Relaxed structures: Fm-3m LaSe(100) on Fm-3m PbS(100)

1 cell of LaSe(100) on 1 of PbS(100), with [01-1] along [011]; the film is strained by −2.3% and −2.3% in the plane and +0.7% along its normal. The learned potential PET-MAD placed the film on the substrate, for up to three pairs of terminations. DFT then relaxed up to 6 Å on each side of the interface, with the rest of the substrate held and the rest of the film rigid, and the same atoms of each slab alone.

The interface (4 La, 8 Pb, 8 S and 4 Se atoms), relaxed in r2SCAN+rVV10:
24
Lattice="4.2033 0 0 0 4.2033 0 0 0 48" pbc="T T F"
S 0.006 0.008 7.446
Pb 2.106 2.104 7.4
S 2.107 2.099 10.177
Pb 0.003 4.201 10.221
S 0 0 13.33
Pb 2.102 2.102 13.33
Pb 0 0 16.302
S 2.102 2.102 16.302
S 0 0 19.275
Pb 2.102 2.102 19.275
Pb 0 0 22.247
S 2.102 2.102 22.247
S 4.197 0 25.234
Pb 2.095 2.102 25.161
Pb 4.194 0.001 28.109
S 2.092 2.102 28.313
Se 4.192 0 31.239
La 2.09 2.102 31.296
Se 2.091 2.102 34.324
La 4.192 0.001 34.387
Se 4.192 0.002 37.356
La 2.09 2.103 37.402
La 4.191 0.006 40.273
Se 2.09 2.108 40.596

The strained slab of Fm-3m LaSe(100) alone (4 La and 4 Se atoms), relaxed in r2SCAN+rVV10:
8
Lattice="4.2033 0 0 0 4.2033 0 0 0 23.04" pbc="T T F"
Se 4.191 0.009 6.775
La 2.089 2.111 7.139
La 4.191 0.004 9.98
Se 2.089 2.106 10.05
Se 4.192 0.004 13.012
La 2.09 2.104 13.058
La 4.19 0.008 15.929
Se 2.09 2.11 16.253
